Relaxed structures from a DFT study of Al in place of Hf paired with a vacancy of O at the 180° domain wall on (010) in polar orthorhombic (Pca21) HfO2

They can include metastable forms and reference structures, such as a clean host or a free molecule. Learned potentials proposed many of the starting structures, and made any amorphous part.

The defect with the wall at one place (AlHf71O143, charge +1), relaxed in r2SCAN+rVV10:
215
Lattice="5.0433 5.2312 0 -5.0433 5.2312 0 -0.0006 0.0002 45.3435" pbc="T T T"
O -1.258 1.57 -0.003
O 1.272 3.791 0.006
O -1.258 6.801 -0.003
O 1.271 9.022 0.006
Hf 0.087 2.539 1.206
Hf -2.446 5.334 1.2
Hf 2.598 5.334 1.2
Hf 0.087 7.77 1.206
O 1.802 1.892 2.231
O -0.716 5.96 2.225
O 4.328 5.96 2.225
O 1.802 7.123 2.231
O -0.786 3.375 2.824
O -3.305 4.478 2.823
O 1.738 4.478 2.823
O -0.786 8.606 2.824
Hf -2.517 2.77 3.871
Hf 2.526 2.77 3.871
Hf 0.004 5.083 3.866
Hf 0.004 10.314 3.866
O -1.248 1.412 4.866
O -3.769 6.434 4.867
O 1.275 6.434 4.867
O -1.248 6.643 4.866
O 1.283 3.824 5.24
O -1.238 4.021 5.239
O 3.806 4.021 5.239
O 1.283 9.055 5.24
Hf 0.016 2.451 6.212
Hf -2.506 5.39 6.213
Hf 2.537 5.39 6.214
Hf 0.016 7.682 6.212
O 1.825 1.909 7.219
O -0.695 5.927 7.219
O 4.348 5.927 7.218
O 1.825 7.14 7.219
O -0.685 3.303 7.92
O -3.205 4.53 7.92
O 1.838 4.53 7.92
O -0.685 8.534 7.92
Hf -2.499 2.771 8.89
Hf 2.544 2.77 8.89
Hf 0.021 5.059 8.888
Hf 0.021 10.29 8.888
O -1.249 1.394 9.901
O -3.769 6.429 9.902
O 1.274 6.429 9.902
O -1.249 6.626 9.902
O 1.291 3.8 10.271
O -1.23 4.024 10.27
O 3.813 4.024 10.271
O 1.291 9.031 10.271
Hf 0.005 2.45 11.232
Hf -2.517 5.367 11.239
Hf 2.526 5.367 11.238
Hf 0.006 7.681 11.232
O 1.702 1.819 12.333
O -0.817 5.999 12.335
O 4.227 5.999 12.335
O 1.703 7.05 12.332
O -0.706 3.337 12.894
O -3.224 4.482 12.904
O 1.82 4.482 12.903
O -0.706 8.569 12.895
Hf -2.41 2.681 13.889
Hf 0.099 5.114 13.897
Hf -2.409 7.913 13.888
Hf 0.098 10.346 13.898
O 1.306 3.639 15.135
O -1.212 4.127 15.148
O 1.304 8.871 15.137
O -1.291 1.433 15.156
O 3.832 4.128 15.15
O -3.818 6.334 15.188
O 1.225 6.335 15.186
O -1.292 6.664 15.156
Hf -0.049 2.658 16.325
Hf -2.58 5.092 16.326
Hf 2.461 5.093 16.328
Hf -0.051 7.887 16.323
O -1.78 3.285 17.383
O 0.741 4.447 17.383
O -1.779 8.519 17.385
O 0.752 9.669 17.394
O 0.766 1.812 17.99
O -1.754 5.919 17.985
O 3.288 5.922 17.988
O 0.763 7.043 17.991
Hf -0.012 0.091 18.992
Hf -0.015 5.322 18.996
Hf -2.532 7.639 18.992
Hf 2.502 7.645 18.989
O 1.251 3.759 20.016
O -1.276 3.969 20.029
O 3.777 3.972 20.028
O 1.239 8.984 20.049
O -3.835 6.364 20.406
O 1.209 6.375 20.406
O -1.307 6.586 20.39
O 3.731 6.582 20.389
Hf -0.036 2.705 21.332
Hf 2.502 5.017 21.33
Hf -2.551 5 21.356
Hf -0.032 7.937 21.353
O -1.829 3.248 22.393
O 0.72 4.441 22.362
O -1.831 8.509 22.37
O 0.727 9.655 22.473
O -1.841 5.874 23.036
O 0.644 1.844 23.062
O 3.163 5.885 23.085
O 0.649 7.1 23.101
Hf -0.019 5.288 23.986
Hf -2.617 7.636 23.978
Hf -0.092 0.107 24.056
Hf 2.44 7.624 24.052
O -1.306 3.958 24.997
O 3.725 3.95 25.048
O 1.195 3.709 25.07
O -1.343 6.544 25.322
O -3.852 6.323 25.438
O 1.173 6.308 25.411
O 3.702 6.604 25.429
O 1.186 8.986 25.374
Hf -2.435 5.053 26.308
Hf -0.051 2.681 26.437
Hf -0.17 7.787 26.353
Hf 2.49 5.027 26.459
O -1.839 3.362 27.396
O 0.709 4.421 27.444
O -1.791 8.542 27.419
O -1.719 5.977 27.947
O 0.672 1.584 28.046
O 0.735 7.236 28.026
O 3.262 5.937 28.091
Hf 0.003 5.424 29.092
Hf -2.625 7.625 29.067
Hf 2.48 7.757 29.104
Al -0.314 0.518 29.321
O 1.288 3.827 30.028
O -1.246 4.118 30.036
O 3.9 4.256 30.059
O 1.308 9.052 30.072
O 1.14 1.211 30.415
O -1.317 1.547 30.446
O 1.222 6.461 30.403
O -1.32 6.728 30.361
Hf -2.577 5.116 31.409
Hf 2.529 5.127 31.429
Hf -0.02 8.111 31.387
Hf 0 2.864 31.467
O -1.815 3.386 32.395
O 3.196 3.364 32.352
O -4.342 4.582 32.415
O 0.703 4.601 32.379
O 0.715 1.973 33.106
O -1.812 6 33.069
O 3.247 5.995 33.087
O 0.712 7.21 33.069
Hf 0.009 0.226 34.117
Hf -0.002 5.469 34.089
Hf -2.51 7.738 34.097
Hf 2.518 7.742 34.094
O 1.256 3.897 35.039
O -1.266 4.072 35.046
O 3.777 4.065 35.04
O 1.256 9.124 35.057
O -1.256 1.45 35.449
O 1.265 6.513 35.441
O -1.252 6.68 35.442
O -3.768 6.517 35.454
Hf 0.004 2.844 36.429
Hf -2.516 5.115 36.434
Hf 2.52 5.119 36.427
Hf 0.002 8.07 36.437
O -1.822 3.361 37.404
O 3.217 3.36 37.398
O -4.346 4.595 37.403
O 0.698 4.597 37.4
O 0.697 1.976 38.115
O -1.819 5.98 38.114
O 3.219 5.976 38.115
O 0.701 7.205 38.116
Hf -0.004 0.216 39.11
Hf -0.002 5.445 39.113
Hf -2.524 7.734 39.109
Hf 2.521 7.733 39.111
O 1.254 3.876 40.085
O -1.266 4.068 40.085
O 3.776 4.067 40.084
O 1.254 9.107 40.085
O -1.261 1.459 40.462
O -3.782 6.484 40.461
O 1.261 6.484 40.462
O -1.261 6.691 40.461
Hf 0.011 2.813 41.456
Hf -2.512 5.124 41.45
Hf 2.532 5.123 41.45
Hf 0.011 8.044 41.455
O -1.723 3.418 42.503
O -4.242 4.519 42.501
O 0.802 4.519 42.502
O -1.723 8.649 42.502
O 0.726 1.936 43.101
O -1.792 6.002 43.094
O 3.251 6.002 43.095
O 0.726 7.167 43.101
Hf -0.076 0.125 44.116
Hf 2.458 2.56 44.121
Hf -0.076 5.356 44.116
Hf 2.457 7.791 44.121
O -1.255 4.104 45.321
O 3.789 4.103 45.321
O -3.776 6.325 45.328
O 1.268 6.325 45.328

The defect with the wall at one place (AlHf71O143, charge +1), relaxed in r2SCAN+rVV10:
215
Lattice="5.0433 5.2312 0 -5.0433 5.2312 0 -0.0006 0.0002 45.3435" pbc="T T T"
O -1.308 1.566 0.015
O 1.264 3.78 0.029
O -1.255 4.101 0.045
O 3.789 4.101 0.049
O -3.833 6.314 0.021
O 1.21 6.314 0.021
O -1.309 6.797 0.014
O 1.265 9.011 0.03
Hf 0.044 2.546 1.211
Hf -2.472 5.344 1.212
Hf 2.571 5.345 1.214
Hf 0.044 7.777 1.211
O 1.777 1.918 2.259
O -0.749 5.984 2.26
O 4.296 5.982 2.263
O 1.777 7.15 2.258
O -0.779 3.391 2.864
O -3.302 4.509 2.866
O 1.743 4.51 2.866
O -0.776 8.617 2.87
Hf -2.522 2.797 3.88
Hf 2.524 2.789 3.883
Hf 0 5.11 3.882
Hf 0.004 10.338 3.883
O -1.252 1.441 4.904
O -3.773 6.457 4.902
O 1.268 6.471 4.9
O -1.255 6.669 4.909
O 1.294 3.858 5.274
O -1.229 4.053 5.272
O 3.817 4.054 5.282
O 1.297 9.086 5.289
Hf 0.024 2.487 6.225
Hf -2.497 5.419 6.243
Hf 2.547 5.437 6.213
Hf 0.023 7.714 6.239
O 1.851 1.95 7.232
O -0.693 0.738 7.271
O -0.676 5.955 7.252
O 1.846 7.18 7.266
O -0.661 3.326 7.947
O 1.869 4.574 7.943
O -3.184 4.567 8.003
O -0.644 8.572 7.969
Hf -2.472 2.814 8.938
Hf 2.542 2.847 8.892
Hf 0.087 5.095 8.899
Hf 0.031 10.339 8.917
O -3.751 6.524 9.866
O 1.304 6.493 9.944
O -1.23 6.683 9.894
O -1.217 1.451 10.011
O -1.178 4.076 10.246
O 1.314 3.839 10.322
O 3.825 4.081 10.294
O -3.704 3.931 10.446
Hf -2.399 5.514 11.087
Hf 0.021 2.459 11.333
Hf 2.565 5.418 11.321
Hf 0.008 7.766 11.317
O -0.744 6.019 12.281
O -3.248 7.005 12.297
O 1.759 7.211 12.309
O 4.306 5.982 12.474
O -1.004 3.461 12.843
O 1.667 4.466 12.896
O -0.737 8.693 12.949
Hf 2.51 2.79 13.934
Hf -2.508 2.608 14.033
Hf -0.075 5.039 13.954
Al 4.811 5.094 14.087
O -3.93 6.322 14.826
O 1.199 6.366 14.919
O -1.332 6.618 14.883
O 1.175 9.08 14.942
O 3.724 6.56 14.973
O 1.203 3.765 15.266
O -1.327 3.958 15.3
O 3.744 4.038 15.285
Hf -2.624 5.372 16.209
Hf -0.043 2.389 16.3
Hf 2.452 5.336 16.314
Hf -0.052 7.679 16.255
O 1.77 1.886 17.207
O -0.763 5.915 17.206
O 1.769 7.165 17.187
O 4.254 5.903 17.287
O -0.773 3.289 17.95
O -3.355 4.472 17.854
O -0.803 8.514 17.927
O 1.723 4.496 17.961
Hf -2.593 2.752 18.944
Hf -0.096 5.047 18.942
Hf 2.438 2.745 18.961
Hf -0.084 10.254 18.964
O -3.846 6.416 19.883
O 1.195 6.427 19.878
O -1.328 6.601 19.898
O 3.711 6.601 19.908
O 1.17 3.813 20.302
O -1.354 3.987 20.285
O 3.693 3.971 20.296
O 1.183 9.04 20.277
Hf -0.078 2.421 21.29
Hf -2.596 5.373 21.293
Hf 2.441 5.373 21.286
Hf -0.071 7.649 21.29
O 1.749 1.898 22.25
O -0.769 5.893 22.25
O 1.749 7.128 22.25
O 4.272 5.889 22.252
O -0.78 3.288 22.961
O -3.302 4.504 22.961
O 1.747 4.508 22.967
O -0.775 8.514 22.965
Hf -2.594 2.751 23.972
Hf 2.451 2.752 23.97
Hf -0.069 5.043 23.972
Hf -0.072 10.273 23.971
O -1.321 1.381 24.938
O -3.843 6.415 24.936
O 1.2 6.416 24.938
O -1.321 6.611 24.937
O 1.186 3.795 25.313
O -1.336 4 25.311
O 3.707 4 25.313
O 1.187 9.026 25.313
Hf -0.079 2.439 26.319
Hf -2.601 5.359 26.316
Hf 2.443 5.359 26.317
Hf -0.08 7.671 26.319
O 1.661 1.839 27.354
O -0.862 5.959 27.354
O 4.181 5.959 27.354
O 1.66 7.07 27.355
O -0.799 3.317 27.955
O -3.322 4.481 27.953
O 1.721 4.481 27.953
O -0.799 8.548 27.956
Hf -2.525 2.686 28.988
Hf 2.518 2.686 28.988
Hf 0.002 5.123 28.985
Hf 0.002 10.354 28.985
O -1.321 1.451 30.193
O 1.182 3.671 30.197
O -1.341 4.147 30.191
O 3.702 4.147 30.191
O -3.841 6.367 30.18
O 1.202 6.367 30.18
O -1.322 6.683 30.194
O 1.182 8.902 30.197
Hf -0.149 2.696 31.42
Hf -2.665 5.134 31.417
Hf 2.378 5.134 31.417
Hf -0.149 7.927 31.42
O -1.863 3.342 32.437
O 3.181 3.342 32.437
O 0.657 4.498 32.434
O 0.657 9.73 32.434
O 0.743 1.849 33.022
O -1.78 5.991 33.021
O 3.264 5.991 33.021
O 0.743 7.08 33.022
Hf -0.054 0.148 34.083
Hf -0.054 5.379 34.083
Hf -2.576 7.692 34.086
Hf 2.467 7.692 34.086
O 1.196 3.815 35.074
O -1.327 4.028 35.074
O 3.717 4.028 35.074
O 1.195 9.046 35.074
O -1.327 1.405 35.445
O -3.849 6.437 35.444
O 1.194 6.437 35.444
O -1.327 6.636 35.445
Hf -0.062 2.776 36.432
Hf -2.583 5.069 36.433
Hf 2.461 5.069 36.433
Hf -0.062 8.007 36.432
O -1.869 3.316 37.428
O 3.174 3.316 37.428
O 0.652 4.531 37.428
O 0.652 9.762 37.428
O 0.652 1.92 38.129
O -1.87 5.928 38.129
O 3.173 5.928 38.129
O 0.652 7.152 38.129
Hf -0.055 0.165 39.111
Hf -0.055 5.396 39.111
Hf -2.577 7.685 39.111
Hf 2.466 7.685 39.111
O 1.213 3.828 40.113
O -1.309 4.025 40.114
O 3.734 4.025 40.114
O 1.213 9.059 40.113
O -1.319 1.421 40.483
O -3.84 6.432 40.482
O 1.203 6.432 40.482
O -1.319 6.652 40.483
Hf -0.035 2.77 41.458
Hf -2.556 5.086 41.461
Hf 2.488 5.086 41.461
Hf -0.034 8.002 41.458
O -1.743 3.392 42.539
O -4.266 4.463 42.541
O 0.778 4.463 42.541
O -1.742 8.624 42.54
O 0.687 1.889 43.116
O -1.836 5.965 43.12
O 3.206 5.965 43.121
O 0.687 7.121 43.116
Hf 2.4 2.533 44.12
Hf -0.113 5.334 44.125
Hf 4.929 5.333 44.126
Hf 2.401 7.764 44.121

The defect with the wall at one place (AlHf71O143, charge +1), relaxed in r2SCAN+rVV10:
215
Lattice="5.0433 5.2312 0 -5.0433 5.2312 0 -0.0006 0.0002 45.3435" pbc="T T T"
O -1.288 1.544 0.007
O 1.239 3.76 0.021
O -1.288 6.776 0.007
O 1.239 8.992 0.021
Hf 0.065 2.501 1.219
Hf -2.478 5.299 1.209
Hf 2.565 5.299 1.209
Hf 0.065 7.732 1.219
O 1.773 1.846 2.244
O -0.742 5.914 2.232
O 4.301 5.914 2.232
O 1.773 7.077 2.244
O -0.816 3.331 2.833
O -3.333 4.431 2.832
O 1.71 4.431 2.832
O -0.816 8.562 2.833
Hf -2.543 2.725 3.888
Hf 2.5 2.725 3.888
Hf -0.023 5.037 3.878
Hf -0.023 10.269 3.878
O -1.272 1.364 4.88
O -3.792 6.386 4.881
O 1.251 6.386 4.881
O -1.272 6.596 4.88
O 1.256 3.777 5.254
O -1.263 3.972 5.253
O 3.78 3.972 5.253
O 1.256 9.008 5.254
Hf -0.006 2.399 6.231
Hf -2.53 5.341 6.234
Hf 2.513 5.341 6.234
Hf -0.006 7.63 6.231
O -0.708 5.868 7.23
O 4.335 5.869 7.231
O -3.232 7.095 7.231
O 1.811 7.095 7.231
O -0.708 3.246 7.943
O -3.227 4.479 7.944
O 1.817 4.479 7.944
O -0.708 8.477 7.944
Hf -2.529 2.72 8.917
Hf 2.514 2.72 8.917
Hf -0.009 4.998 8.913
Hf -0.009 10.229 8.914
O -1.274 1.323 9.905
O -3.794 6.387 9.903
O 1.249 6.387 9.904
O -1.275 6.554 9.904
O 1.261 3.768 10.304
O -1.259 3.94 10.304
O 3.784 3.939 10.306
O 1.261 9 10.305
Hf -0.006 2.374 11.251
Hf -2.53 5.326 11.253
Hf 2.513 5.325 11.255
Hf -0.007 7.605 11.251
O -0.705 5.849 12.26
O 4.339 5.85 12.264
O -3.227 7.074 12.262
O 1.814 7.073 12.264
O -0.69 3.224 12.978
O -3.21 4.461 12.981
O 1.838 4.465 12.981
O -0.686 8.448 12.983
Hf -2.514 2.705 13.937
Hf 2.531 2.694 13.942
Hf 0.007 4.981 13.934
Hf 0.008 10.208 13.935
O -1.263 1.312 14.947
O -3.784 6.353 14.937
O 1.261 6.37 14.948
O -1.267 6.534 14.95
O 1.278 3.741 15.323
O -1.24 3.931 15.328
O 1.284 8.967 15.349
O -1.239 9.163 15.339
Hf 0.002 2.373 16.275
Hf -2.522 5.292 16.29
Hf 2.525 5.315 16.261
Hf 0.004 7.591 16.295
O -0.745 5.845 17.319
O 4.283 5.869 17.344
O -3.26 7.013 17.295
O 1.773 7.003 17.388
O 1.834 4.401 17.943
O -0.693 3.186 17.993
O -3.214 4.398 18.036
O -0.661 8.434 18
Hf 2.531 2.682 18.931
Hf 0.127 5.017 18.924
Hf 0.063 10.253 18.935
Hf -2.464 2.676 19.025
O -3.76 6.348 19.966
O 1.283 6.311 20.129
O -1.271 6.605 20.05
O -1.192 4.093 20.192
O 3.793 4.079 20.198
O -1.265 1.421 20.267
O 1.302 3.648 20.302
O 1.31 8.957 20.539
Hf -2.466 5.321 21.26
Hf -0.097 7.657 21.351
Hf -0.059 2.579 21.47
Hf 2.608 5.172 21.486
O 1.414 1.502 22.519
O -1.63 3.554 22.527
O -1.362 8.739 22.549
O -1.127 6.155 22.575
O 1.138 4.212 22.71
O 1.286 6.895 22.729
O 3.913 6.168 22.921
Hf 2.431 2.648 23.917
Hf 0.057 5.386 24.02
Hf 2.553 7.805 24.049
Al -0.239 0.291 24.406
O 1.136 9.142 24.777
O -1.293 4.193 25.044
O 1.231 3.816 25.136
O 3.713 4.251 25.064
O 1.097 1.268 25.198
O -1.371 6.788 25.201
O 1.175 6.519 25.329
O -1.355 1.498 25.418
Hf -2.629 5.218 26.32
Hf -0.095 8.114 26.315
Hf -0.094 2.863 26.432
Hf 2.422 5.158 26.446
O -1.941 3.418 27.312
O -4.418 4.638 27.26
O 3.179 3.397 27.354
O 0.622 4.61 27.386
O 0.689 1.968 28.024
O -1.854 6.04 27.978
O 0.659 7.233 27.995
O 3.197 6.032 28.066
Hf 2.459 7.776 29.047
Hf -0.046 0.234 29.055
Hf -0.064 5.5 29.065
Hf -2.567 7.768 29.064
O 1.193 3.912 30.003
O -1.334 4.101 29.989
O 3.717 4.097 30.007
O 1.184 9.15 29.986
O 1.216 1.296 30.391
O -1.3 1.474 30.395
O 1.213 6.546 30.392
O -1.314 6.709 30.391
Hf -0.056 2.86 31.396
Hf -2.579 5.137 31.4
Hf 2.464 5.144 31.394
Hf -0.057 8.097 31.406
O -1.889 3.373 32.349
O 3.158 3.378 32.355
O -4.403 4.618 32.352
O 0.635 4.623 32.352
O 0.653 1.991 33.071
O -1.865 5.998 33.07
O 3.175 5.996 33.074
O 0.652 7.224 33.075
Hf -0.044 0.236 34.086
Hf -0.042 5.466 34.085
Hf -2.564 7.746 34.082
Hf 2.48 7.745 34.082
O 1.209 3.901 35.029
O -1.312 4.071 35.028
O 3.732 4.072 35.03
O 1.208 9.133 35.028
O 1.225 1.287 35.429
O -1.298 1.453 35.431
O 1.226 6.518 35.43
O -1.298 6.684 35.43
Hf -0.041 2.842 36.423
Hf -2.564 5.12 36.419
Hf 2.479 5.12 36.42
Hf -0.041 8.073 36.423
O -1.867 3.361 37.389
O 3.176 3.36 37.389
O -4.386 4.595 37.39
O 0.657 4.595 37.39
O 0.659 1.971 38.103
O -1.86 5.977 38.103
O 3.183 5.977 38.103
O 0.659 7.203 38.104
Hf -0.043 0.21 39.106
Hf -0.043 5.442 39.106
Hf -2.562 7.73 39.103
Hf 2.481 7.731 39.103
O 1.213 3.868 40.081
O -1.307 4.063 40.079
O 3.737 4.063 40.079
O 1.213 9.1 40.081
O -1.299 1.454 40.453
O -3.819 6.476 40.454
O 1.224 6.476 40.454
O -1.299 6.685 40.453
Hf -2.55 5.115 41.449
Hf 2.494 5.116 41.449
Hf -0.026 2.803 41.458
Hf -0.026 8.034 41.458
O -1.762 3.407 42.5
O 3.282 3.407 42.5
O -4.278 4.511 42.499
O 0.765 4.511 42.499
O 0.694 1.927 43.102
O -1.82 5.994 43.09
O 3.223 5.994 43.09
O 0.694 7.158 43.102
Hf 2.431 2.542 44.128
Hf -0.112 5.34 44.118
Hf 4.931 5.34 44.118
Hf 2.431 7.773 44.128
O -1.291 4.08 45.311
O 3.752 4.08 45.311
O -3.801 6.296 45.328
O 1.242 6.296 45.328

The defect with the wall at one place (AlHf71O143, charge +1), relaxed in r2SCAN+rVV10:
215
Lattice="5.0433 5.2312 0 -5.0433 5.2312 0 -0.0006 0.0002 45.3435" pbc="T T T"
O -1.302 1.548 0
O -1.306 4.082 0.009
O 3.738 4.082 0.009
O -3.826 6.302 0.006
O 1.218 6.302 0.006
O -1.302 6.78 0
Hf 0.034 2.531 1.218
Hf -2.483 5.33 1.221
Hf 2.561 5.33 1.221
Hf 0.034 7.762 1.218
O 1.763 1.903 2.241
O -0.76 5.967 2.244
O 4.283 5.967 2.244
O 1.763 7.135 2.241
O -0.823 3.385 2.839
O -3.346 4.485 2.84
O 1.697 4.485 2.84
O -0.823 8.616 2.84
Hf -2.554 2.778 3.886
Hf 2.489 2.778 3.886
Hf -0.032 5.092 3.889
Hf -0.032 10.323 3.889
O -1.279 1.425 4.883
O -3.801 6.447 4.883
O 1.243 6.447 4.883
O -1.279 6.657 4.883
O 1.25 3.841 5.258
O -1.272 4.032 5.258
O 3.771 4.032 5.258
O 1.25 9.072 5.258
Hf -0.013 2.466 6.234
Hf -2.534 5.41 6.234
Hf 2.51 5.41 6.233
Hf -0.013 7.697 6.234
O 1.812 1.938 7.231
O -0.71 5.939 7.231
O 4.333 5.939 7.231
O 1.812 7.169 7.231
O -0.704 3.322 7.946
O -3.226 4.556 7.946
O 1.817 4.556 7.946
O -0.704 8.554 7.947
Hf -2.528 2.801 8.915
Hf 2.515 2.801 8.915
Hf -0.006 5.079 8.916
Hf -0.006 10.31 8.916
O -1.268 1.408 9.901
O -3.79 6.475 9.901
O 1.253 6.474 9.901
O -1.268 6.639 9.9
O 1.266 3.858 10.305
O -1.256 4.025 10.304
O 3.788 4.024 10.306
O 1.266 9.09 10.305
Hf 0 2.465 11.25
Hf -2.522 5.42 11.247
Hf 0 7.696 11.25
Hf 2.522 5.419 11.25
O 1.833 1.944 12.255
O -0.691 5.943 12.253
O 4.354 5.942 12.255
O 1.833 7.176 12.254
O -0.672 3.322 12.978
O -3.195 4.566 12.978
O 1.851 4.568 12.98
O -0.669 8.549 12.983
Hf -2.504 2.813 13.931
Hf 2.542 2.804 13.935
Hf 0.018 5.085 13.933
Hf 0.022 10.312 13.933
O -1.246 1.413 14.928
O -3.768 6.473 14.926
O 1.273 6.489 14.925
O -1.249 6.641 14.933
O 1.293 3.867 15.329
O -1.229 4.033 15.327
O 3.817 4.034 15.336
O 1.296 9.095 15.343
Hf 2.547 5.438 16.249
Hf 0.024 2.475 16.261
Hf -2.497 5.42 16.279
Hf 0.023 7.703 16.276
O -0.687 0.73 17.304
O 1.859 1.947 17.264
O -0.669 5.947 17.283
O 1.855 7.178 17.297
O -0.65 3.315 17.986
O -3.174 4.565 18.044
O 1.88 4.572 17.981
O -0.631 8.561 18.01
Hf 2.547 2.843 18.93
Hf 0.093 5.089 18.935
Hf -2.467 2.81 18.977
Hf 0.036 10.334 18.956
O -3.747 6.519 19.902
O -1.229 6.678 19.933
O 1.308 6.488 19.975
O -1.212 1.451 20.057
O -1.177 4.077 20.276
O 3.825 4.084 20.324
O 1.314 3.831 20.353
O -3.702 3.924 20.486
Hf -2.4 5.507 21.128
Hf 0.019 2.466 21.376
Hf 2.562 5.412 21.364
Hf 0.005 7.761 21.351
O -0.766 6.029 22.331
O -3.271 6.986 22.34
O 1.734 7.185 22.353
O 4.265 6.003 22.546
O -1.028 3.474 22.859
O 1.645 4.448 22.916
O -0.756 8.7 22.96
Hf 2.521 2.778 23.959
Hf -0.072 5.045 23.99
Al 4.808 5.101 24.13
Hf 2.549 7.816 24.061
O -3.939 6.277 24.873
O -1.327 6.641 24.947
O 1.207 6.33 24.985
O 1.175 9.023 24.955
O 3.722 6.584 25.072
O 1.206 3.714 25.284
O -1.324 3.982 25.315
O 3.747 4.073 25.296
Hf -2.649 5.337 26.249
Hf -0.058 7.705 26.314
Hf -0.061 2.415 26.367
Hf 2.433 5.293 26.381
O 1.638 1.778 27.333
O -0.906 5.968 27.328
O 1.619 7.036 27.346
O 4.092 5.988 27.454
O -3.483 4.367 27.772
O -0.865 3.321 27.942
O 1.615 4.407 27.938
O -0.917 8.544 27.892
Hf 2.458 2.642 29.001
Hf -0.071 5.113 28.973
Hf 2.5 7.852 28.992
Hf -0.033 10.299 28.981
O -3.827 6.308 30.088
O 1.199 6.319 30.13
O -1.333 1.436 30.218
O 1.116 3.631 30.199
O -1.42 4.137 30.166
O 3.637 4.119 30.162
O -1.326 6.673 30.174
O 1.136 8.857 30.151
Hf -2.714 5.123 31.424
Hf 2.336 5.112 31.418
Hf -0.192 7.913 31.427
Hf -0.215 2.701 31.451
O 3.149 3.339 32.428
O -1.911 3.353 32.437
O 0.616 4.488 32.429
O 0.606 9.718 32.398
O 0.741 1.814 32.979
O -1.791 5.998 32.99
O 3.245 5.997 32.997
O 0.73 7.059 32.995
Hf -0.089 0.133 34.08
Hf -0.087 5.37 34.09
Hf -2.605 7.681 34.089
Hf 2.434 7.676 34.096
O 1.15 9.031 35.05
O 1.153 3.797 35.056
O -1.369 4.022 35.059
O 3.675 4.021 35.057
O -3.874 6.424 35.416
O 1.171 6.427 35.427
O -1.351 6.627 35.425
O 3.696 6.623 35.425
Hf -0.094 2.765 36.437
Hf -2.618 5.059 36.437
Hf 2.428 5.055 36.44
Hf -0.095 7.998 36.438
O -1.907 3.3 37.408
O 3.139 3.301 37.41
O 0.617 4.523 37.41
O 0.616 9.755 37.407
O 0.634 1.903 38.107
O -1.89 5.921 38.109
O 3.154 5.921 38.11
O 0.632 7.136 38.11
Hf -0.077 0.152 39.117
Hf -0.077 5.383 39.116
Hf -2.599 7.674 39.118
Hf 2.444 7.675 39.117
O 1.18 3.815 40.092
O -1.342 4.013 40.092
O 3.701 4.013 40.093
O 1.18 9.047 40.092
O -1.332 1.405 40.464
O -3.854 6.424 40.464
O 1.189 6.424 40.464
O -1.332 6.636 40.464
Hf -0.058 2.758 41.464
Hf -2.58 5.074 41.466
Hf 2.464 5.074 41.466
Hf -0.058 7.989 41.464
O -1.787 3.365 42.509
O 0.733 4.467 42.51
O -1.787 8.596 42.51
O 0.733 9.698 42.51
O 0.675 1.882 43.104
O -1.849 5.948 43.108
O 3.194 5.948 43.107
O 0.674 7.114 43.105
Hf 2.396 2.521 44.132
Hf -0.12 5.319 44.134
Hf 4.923 5.32 44.134
Hf 2.396 7.752 44.132
O 1.213 3.769 45.339
O 1.213 9 45.338
